Relaxed structures from a DFT study of Sb on Si's site at the 30° Shockley partial in Si (Fd-3m)

They can include metastable forms and reference structures, such as a clean host or a free molecule. Learned potentials proposed many of the starting structures, and made any amorphous part.

The defect in the dipole's cell (SbSi575, charge +1), relaxed in r2SCAN:
576
Lattice="20.5541 -18.8822 0.9265 19.5229 18.8822 -0.7957 0 0 15.3992" pbc="T T T"
Si 12.002 9.029 -0.319
Si 27.562 9.824 -0.265
Si 16.5 5.892 -0.151
Si 25.381 6.67 -0.176
Si 25.359 9.019 -0.185
Si 14.239 9.811 -0.203
Si 14.261 12.178 -0.181
Si 16.549 3.537 -0.086
Si 23.226 3.531 -0.073
Si 23.172 5.883 -0.125
Si 18.726 6.669 -0.123
Si 18.708 9.025 -0.138
Si 20.931 9.806 -0.134
Si 20.939 12.162 -0.105
Si 23.159 12.947 -0.131
Si 16.503 12.953 -0.115
Si 23.194 15.302 -0.065
Si 21.018 2.744 -0.047
Si 16.56 15.311 -0.042
Si 18.802 16.104 -0.017
Si 12.379 -0.41 0.14
Si 18.913 -0.393 0.081
Si 14.55 0.391 0.067
Si 21.118 0.39 0.06
Si 12.42 -2.777 0.266
Si 25.76 -2.743 0.252
Si 28.094 -6.658 0.403
Si 10.286 -6.035 0.436
Si 10.283 -3.727 0.436
Si 30.331 -3.442 0.444
Si 30.328 -5.833 0.503
Si 8.046 -6.727 0.556
Si 5.878 -2.777 0.671
Si 32.601 -2.716 0.829
Si 5.954 -0.397 0.849
Si 3.789 0.4 0.939
Si 39.551 -0.411 1.067
Si 37.361 0.394 1.119
Si 4.071 2.752 1.158
Si 6.337 3.525 1.242
Si 32.82 -0.375 1.282
Si 6.385 5.89 1.316
Si 33.114 3.606 1.433
Si 33.129 5.945 1.479
Si 8.633 6.647 1.517
Si 28.698 6.717 1.608
Si 28.682 9.054 1.63
Si 10.886 9.842 1.577
Si 9.186 -0.626 1.716
Si 10.952 2.693 1.68
Si 30.905 2.874 1.652
Si 13.139 5.88 1.68
Si 26.503 5.896 1.737
Si 15.36 9.032 1.737
Si 13.174 3.517 1.761
Si 26.548 3.544 1.787
Si 19.843 5.883 1.81
Si 15.369 6.67 1.759
Si 22.06 6.664 1.8
Si 22.037 9.017 1.788
Si 17.592 9.81 1.784
Si 24.252 9.798 1.751
Si 24.254 12.147 1.776
Si 17.608 12.169 1.813
Si 19.837 12.952 1.829
Si 28.83 -0.376 1.943
Si 24.479 0.393 1.938
Si 17.679 2.75 1.861
Si 24.35 2.746 1.851
Si 19.897 3.529 1.867
Si 19.887 15.309 1.901
Si 22.113 16.103 1.884
Si 15.595 -0.397 2.041
Si 22.274 -0.395 1.975
Si 11.246 0.367 2.037
Si 17.799 0.399 2
Si 17.963 -16.12 2.095
Si 20.189 -15.326 2.077
Si 20.24 -12.969 2.147
Si 20.178 -3.528 2.111
Si 15.722 -2.751 2.126
Si 22.396 -2.748 2.115
Si 15.817 -12.159 2.203
Si 22.47 -12.185 2.164
Si 15.816 -9.811 2.228
Si 22.495 -9.825 2.177
Si 18.032 -9.024 2.188
Si 24.726 -9.037 2.24
Si 18.014 -6.672 2.178
Si 24.715 -6.676 2.218
Si 13.567 -5.904 2.241
Si 20.229 -5.884 2.165
Si 13.524 -3.551 2.191
Si 26.905 -3.523 2.218
Si 11.379 -9.065 2.345
Si 26.946 -5.886 2.299
Si 9.169 -2.885 2.328
Si 29.129 -2.702 2.3
Si 30.891 0.615 2.262
Si 29.215 -9.853 2.397
Si 11.372 -6.727 2.371
Si 31.454 -6.657 2.462
Si 6.941 -5.958 2.5
Si 6.961 -3.62 2.546
Si 33.703 -5.904 2.661
Si 33.746 -3.54 2.736
Si 7.257 0.362 2.697
Si 36.014 -2.775 2.817
Si 2.717 -0.41 2.859
Si 0.526 0.393 2.911
Si 36.289 -0.421 3.038
Si 34.125 0.38 3.13
Si 7.481 2.703 3.151
Si 34.196 2.761 3.308
Si 32.023 6.715 3.423
Si 9.75 3.432 3.536
Si 29.791 3.716 3.543
Si 9.758 5.824 3.476
Si 29.784 6.024 3.544
Si 11.997 9.03 3.532
Si 11.992 6.65 3.578
Si 27.579 9.809 3.584
Si 14.318 2.738 3.728
Si 27.653 2.77 3.714
Si 16.495 5.886 3.7
Si 23.182 5.884 3.722
Si 18.722 6.667 3.727
Si 25.393 6.674 3.671
Si 18.707 9.024 3.711
Si 25.366 9.023 3.664
Si 14.234 9.815 3.65
Si 20.931 9.807 3.715
Si 14.254 12.184 3.675
Si 20.945 12.164 3.743
Si 23.168 12.949 3.716
Si 16.497 12.954 3.741
Si 27.697 0.403 3.839
Si 21.027 2.746 3.8
Si 16.543 3.529 3.766
Si 23.235 3.53 3.774
Si 16.548 15.313 3.818
Si 23.215 15.307 3.78
Si 18.788 16.104 3.84
Si 18.953 -0.382 3.915
Si 25.525 -0.395 3.912
Si 14.437 0.388 3.948
Si 21.161 0.394 3.896
Si 21.276 -16.122 3.993
Si 16.881 -15.32 4.044
Si 23.523 -15.341 4.015
Si 19.049 -2.733 4.016
Si 12.225 -0.428 4.046
Si 16.91 -12.964 4.109
Si 23.59 -12.986 4.077
Si 19.13 -12.181 4.077
Si 19.139 -9.826 4.106
Si 21.358 -9.025 4.074
Si 21.358 -6.667 4.096
Si 16.896 -5.887 4.1
Si 23.581 -5.889 4.124
Si 16.845 -3.534 4.051
Si 23.528 -3.532 4.062
Si 12.413 -2.774 4.122
Si 25.748 -2.741 4.104
Si 25.827 -12.193 4.158
Si 12.495 -9.836 4.241
Si 25.872 -9.824 4.164
Si 14.695 -9.027 4.154
Si 14.687 -6.678 4.155
Si 28.098 -6.658 4.249
Si 28.104 -9.038 4.293
Si 10.242 -5.915 4.292
Si 30.336 -5.838 4.348
Si 10.224 -3.554 4.3
Si 30.346 -3.45 4.287
Si 8.044 -6.727 4.407
Si 5.918 -2.794 4.513
Si 6.133 -0.433 4.636
Si 32.63 -2.735 4.658
Si 3.925 0.386 4.745
Si 30.935 0.611 4.717
Si 32.985 -0.406 5.027
Si 39.492 -0.41 4.957
Si 37.298 0.391 5.022
Si 4.088 2.75 5.002
Si 6.35 3.514 5.077
Si 6.394 5.883 5.157
Si 33.13 3.609 5.254
Si 33.132 5.946 5.324
Si 30.93 2.863 5.373
Si 8.637 6.645 5.363
Si 10.881 9.844 5.429
Si 10.924 2.68 5.545
Si 13.129 5.87 5.533
Si 28.695 6.722 5.507
Si 28.683 9.057 5.505
Si 13.159 3.502 5.616
Si 26.542 3.548 5.638
Si 26.498 5.9 5.594
Si 15.362 6.662 5.608
Si 22.062 6.664 5.646
Si 15.358 9.025 5.585
Si 22.037 9.016 5.636
Si 17.591 9.805 5.632
Si 24.252 9.797 5.6
Si 24.249 12.145 5.63
Si 28.987 -0.356 5.692
Si 17.684 2.75 5.708
Si 24.345 2.749 5.709
Si 19.9 3.53 5.714
Si 19.845 5.884 5.657
Si 17.612 12.164 5.659
Si 19.842 12.951 5.676
Si 19.895 15.308 5.744
Si 22.123 16.105 5.724
Si 15.631 -0.396 5.845
Si 17.826 0.398 5.823
Si 24.446 0.396 5.832
Si 20.182 -15.329 5.934
Si 22.584 -9.881 5.886
Si 22.248 -0.392 5.854
Si 17.951 -16.122 5.954
Si 20.229 -12.97 5.993
Si 15.819 -12.16 6.046
Si 22.475 -12.225 6.005
Si 17.997 -9.017 6.009
Si 18.001 -6.663 6.035
Si 20.209 -5.854 5.987
Si 13.531 -3.554 6.04
Si 20.168 -3.503 5.954
Si 15.727 -2.75 5.968
Si 22.393 -2.744 5.967
Si 11.088 0.348 5.987
Si 15.79 -9.811 6.07
Si 24.771 -9.026 6.08
Si 24.721 -6.661 6.061
Si 13.57 -5.906 6.084
Si 26.958 -5.874 6.145
Si 26.921 -3.505 6.062
Si 29.158 -2.688 6.134
Si 29.209 -9.854 6.25
Si 11.382 -9.068 6.173
Si 11.375 -6.731 6.172
Si 31.448 -6.656 6.316
Si 9.143 -2.874 6.306
Si 6.935 -5.96 6.354
Si 6.943 -3.624 6.425
Si 33.693 -5.898 6.52
Si 33.731 -3.53 6.603
Si 35.994 -2.767 6.677
Si 2.779 -0.408 6.657
Si 0.585 0.394 6.721
Si 7.091 0.391 6.651
Si 36.151 -0.403 6.934
Si 9.142 -0.622 6.961
Si 33.941 0.414 7.043
Si 7.451 2.721 7.021
Si 34.149 2.774 7.166
Si 9.75 5.829 7.331
Si 32.027 6.716 7.272
Si 9.735 3.441 7.393
Si 29.852 3.546 7.379
Si 29.829 5.906 7.387
Si 11.987 6.65 7.428
Si 11.997 9.03 7.381
Si 27.565 9.824 7.435
Si 16.501 5.89 7.548
Si 25.382 6.671 7.524
Si 25.361 9.019 7.515
Si 14.236 9.811 7.497
Si 14.26 12.178 7.519
Si 27.855 0.426 7.632
Si 14.332 2.738 7.574
Si 27.661 2.77 7.557
Si 16.55 3.535 7.614
Si 23.227 3.532 7.627
Si 23.172 5.884 7.574
Si 18.726 6.669 7.576
Si 18.708 9.025 7.561
Si 20.931 9.806 7.565
Si 20.94 12.162 7.595
Si 23.159 12.947 7.568
Si 16.502 12.952 7.584
Si 23.194 15.303 7.634
Si 25.642 -0.383 7.73
Si 21.019 2.745 7.652
Si 16.559 15.311 7.658
Si 18.802 16.104 7.683
Si 21.29 -16.12 7.84
Si 12.379 -0.41 7.839
Si 18.912 -0.388 7.781
Si 14.55 0.391 7.767
Si 21.118 0.391 7.76
Si 16.851 -15.336 7.9
Si 23.532 -15.333 7.863
Si 23.596 -12.973 7.939
Si 19.111 -12.226 7.937
Si 16.836 -3.528 7.904
Si 23.545 -3.503 7.912
Si 19.042 -2.74 7.878
Si 16.883 -12.983 7.964
Si 25.836 -12.202 8.005
Si 18.953 -9.884 7.964
Si 25.859 -9.834 8.029
Si 14.696 -9.031 8.015
Sb 21.369 -9.032 7.971
Si 14.673 -6.681 8.008
Si 21.355 -6.471 7.951
Si 16.881 -5.882 7.957
Si 23.622 -5.857 7.98
Si 12.42 -2.777 7.965
Si 25.772 -2.73 7.952
Si 12.485 -9.82 8.095
Si 28.094 -9.039 8.148
Si 28.092 -6.658 8.102
Si 10.286 -6.035 8.135
Si 10.283 -3.727 8.136
Si 30.33 -3.442 8.144
Si 30.328 -5.834 8.203
Si 8.047 -6.727 8.255
Si 5.878 -2.776 8.37
Si 32.6 -2.718 8.529
Si 5.953 -0.395 8.549
Si 3.788 0.404 8.641
Si 39.551 -0.41 8.767
Si 37.36 0.392 8.82
Si 4.069 2.758 8.864
Si 6.336 3.525 8.944
Si 32.819 -0.378 8.983
Si 6.385 5.889 9.022
Si 33.112 3.605 9.134
Si 33.126 5.943 9.181
Si 8.633 6.647 9.218
Si 28.699 6.717 9.309
Si 28.684 9.055 9.331
Si 10.882 9.842 9.278
Si 9.186 -0.626 9.416
Si 10.951 2.693 9.38
Si 30.904 2.873 9.352
Si 13.138 5.88 9.379
Si 26.504 5.897 9.437
Si 15.359 9.031 9.436
Si 24.253 9.798 9.45
Si 13.174 3.517 9.461
Si 26.549 3.545 9.488
Si 19.843 5.883 9.51
Si 15.369 6.669 9.457
Si 22.06 6.665 9.5
Si 22.038 9.017 9.487
Si 17.591 9.81 9.483
Si 24.254 12.147 9.475
Si 17.608 12.169 9.512
Si 19.837 12.952 9.529
Si 28.83 -0.376 9.643
Si 24.481 0.396 9.638
Si 17.679 2.749 9.562
Si 24.35 2.749 9.552
Si 19.897 3.529 9.567
Si 19.887 15.309 9.601
Si 22.113 16.104 9.583
Si 15.595 -0.396 9.741
Si 22.274 -0.391 9.677
Si 11.246 0.367 9.736
Si 17.799 0.397 9.704
Si 17.961 -16.121 9.797
Si 20.189 -15.329 9.78
Si 20.172 -3.503 9.822
Si 15.721 -2.749 9.829
Si 22.398 -2.743 9.821
Si 20.234 -12.971 9.861
Si 15.814 -12.163 9.908
Si 22.48 -12.229 9.882
Si 15.789 -9.813 9.94
Si 17.996 -9.018 9.926
Si 18.003 -6.664 9.877
Si 24.715 -6.669 9.932
Si 13.565 -5.903 9.944
Si 20.212 -5.853 9.903
Si 13.524 -3.55 9.892
Si 26.907 -3.52 9.92
Si 11.382 -9.065 10.049
Si 24.773 -9.032 9.96
Si 26.949 -5.885 10.001
Si 9.169 -2.885 10.027
Si 29.131 -2.701 10.001
Si 30.891 0.614 9.964
Si 22.583 -9.889 10.06
Si 29.208 -9.853 10.103
Si 11.371 -6.727 10.071
Si 31.453 -6.658 10.162
Si 6.942 -5.958 10.199
Si 6.961 -3.62 10.245
Si 33.702 -5.904 10.361
Si 33.745 -3.541 10.437
Si 7.257 0.362 10.397
Si 36.013 -2.775 10.516
Si 2.717 -0.41 10.56
Si 0.526 0.393 10.612
Si 36.289 -0.421 10.739
Si 34.125 0.38 10.83
Si 7.481 2.702 10.852
Si 34.196 2.761 11.009
Si 32.023 6.715 11.126
Si 9.75 3.432 11.236
Si 29.791 3.716 11.244
Si 9.758 5.823 11.178
Si 29.784 6.024 11.245
Si 11.997 9.03 11.232
Si 11.992 6.65 11.277
Si 14.234 9.815 11.349
Si 27.579 9.809 11.285
Si 14.318 2.738 11.427
Si 27.653 2.77 11.414
Si 16.495 5.886 11.399
Si 23.182 5.884 11.422
Si 18.722 6.666 11.426
Si 25.393 6.674 11.371
Si 18.707 9.024 11.41
Si 25.366 9.023 11.364
Si 20.931 9.807 11.414
Si 14.254 12.184 11.374
Si 20.945 12.164 11.442
Si 23.168 12.949 11.415
Si 16.497 12.954 11.44
Si 27.698 0.403 11.54
Si 21.027 2.746 11.501
Si 16.543 3.529 11.466
Si 23.235 3.53 11.475
Si 16.548 15.313 11.517
Si 23.216 15.306 11.479
Si 18.788 16.104 11.539
Si 18.953 -0.382 11.622
Si 25.525 -0.395 11.612
Si 14.437 0.388 11.648
Si 21.161 0.394 11.599
Si 21.276 -16.122 11.699
Si 16.88 -15.32 11.746
Si 23.523 -15.341 11.729
Si 19.049 -2.732 11.737
Si 12.225 -0.428 11.746
Si 16.91 -12.964 11.814
Si 23.59 -12.987 11.814
Si 19.131 -12.181 11.792
Si 19.139 -9.826 11.821
Si 21.358 -6.667 11.81
Si 16.897 -5.887 11.809
Si 23.582 -5.889 11.839
Si 16.845 -3.533 11.753
Si 23.528 -3.533 11.767
Si 12.413 -2.774 11.823
Si 25.749 -2.741 11.807
Si 25.827 -12.193 11.864
Si 12.495 -9.836 11.948
Si 25.873 -9.825 11.902
Si 14.695 -9.027 11.875
Si 21.358 -9.025 11.863
Si 14.687 -6.678 11.856
Si 28.105 -9.038 12.007
Si 28.099 -6.658 11.954
Si 10.242 -5.915 11.993
Si 30.336 -5.838 12.049
Si 10.224 -3.554 11.999
Si 30.347 -3.45 11.988
Si 8.044 -6.727 12.107
Si 5.919 -2.796 12.213
Si 6.134 -0.435 12.336
Si 32.631 -2.734 12.358
Si 3.927 0.382 12.446
Si 30.936 0.611 12.419
Si 32.986 -0.404 12.728
Si 39.491 -0.411 12.657
Si 37.299 0.393 12.723
Si 4.09 2.743 12.708
Si 6.351 3.514 12.778
Si 6.393 5.883 12.863
Si 33.132 3.611 12.955
Si 33.136 5.948 13.025
Si 30.931 2.863 13.074
Si 8.638 6.644 13.064
Si 10.885 9.844 13.131
Si 10.924 2.68 13.244
Si 13.13 5.869 13.233
Si 28.694 6.721 13.208
Si 28.682 9.057 13.207
Si 13.159 3.502 13.315
Si 26.542 3.547 13.339
Si 26.498 5.899 13.294
Si 15.363 6.662 13.308
Si 22.062 6.664 13.346
Si 15.359 9.025 13.283
Si 22.036 9.016 13.335
Si 17.591 9.805 13.331
Si 24.251 9.796 13.299
Si 24.249 12.144 13.329
Si 28.987 -0.357 13.392
Si 24.344 2.747 13.41
Si 17.683 2.751 13.409
Si 19.9 3.53 13.414
Si 19.845 5.884 13.357
Si 17.612 12.164 13.359
Si 19.841 12.95 13.375
Si 19.894 15.307 13.443
Si 22.123 16.102 13.423
Si 15.631 -0.397 13.546
Si 17.825 0.401 13.526
Si 24.444 0.394 13.533
Si 20.182 -15.325 13.637
Si 22.248 -0.397 13.555
Si 17.953 -16.12 13.656
Si 20.236 -12.967 13.707
Si 22.466 -12.181 13.724
Si 18.032 -9.024 13.747
Si 18.012 -6.671 13.733
Si 20.227 -5.885 13.725
Si 13.531 -3.554 13.741
Si 20.175 -3.53 13.666
Si 15.727 -2.751 13.67
Si 22.391 -2.749 13.672
Si 11.089 0.348 13.686
Si 15.822 -12.157 13.752
Si 15.817 -9.809 13.781
Si 22.496 -9.82 13.767
Si 24.728 -9.031 13.799
Si 24.721 -6.668 13.775
Si 13.572 -5.906 13.786
Si 26.955 -5.876 13.848
Si 26.921 -3.508 13.764
Si 29.157 -2.688 13.835
Si 11.38 -9.068 13.877
Si 11.376 -6.731 13.872
Si 29.216 -9.855 13.956
Si 31.45 -6.655 14.017
Si 9.143 -2.875 14.005
Si 6.935 -5.961 14.054
Si 6.943 -3.625 14.124
Si 33.695 -5.897 14.22
Si 33.732 -3.529 14.303
Si 35.995 -2.766 14.377
Si 2.778 -0.412 14.356
Si 0.586 0.393 14.421
Si 7.091 0.39 14.351
Si 36.152 -0.402 14.634
Si 9.142 -0.623 14.661
Si 33.945 0.419 14.743
Si 7.453 2.72 14.721
Si 34.157 2.781 14.866
Si 9.752 5.828 15.031
Si 32.027 6.715 14.972
Si 9.736 3.44 15.092
Si 29.85 3.544 15.079
Si 29.828 5.905 15.087
Si 11.989 6.65 15.128
Si 27.85 0.42 15.332
Si 14.331 2.738 15.273
Si 27.66 2.766 15.256
Si 25.637 -0.393 15.43
Si 21.291 -16.121 15.539
Si 16.86 -15.321 15.599
Si 23.532 -15.331 15.562
Si 23.587 -12.972 15.639
Si 19.128 -12.177 15.636
Si 16.839 -3.535 15.603
Si 23.534 -3.531 15.612
Si 19.046 -2.746 15.578
Si 16.906 -12.963 15.663
Si 25.828 -12.196 15.705
Si 19.144 -9.82 15.663
Si 25.855 -9.826 15.73
Si 14.702 -9.033 15.715
Si 21.366 -9.03 15.669
Si 14.68 -6.683 15.708
Si 21.358 -6.672 15.652
Si 16.89 -5.889 15.656
Si 23.583 -5.889 15.68
Si 12.489 -9.821 15.795
Si 28.092 -9.039 15.848
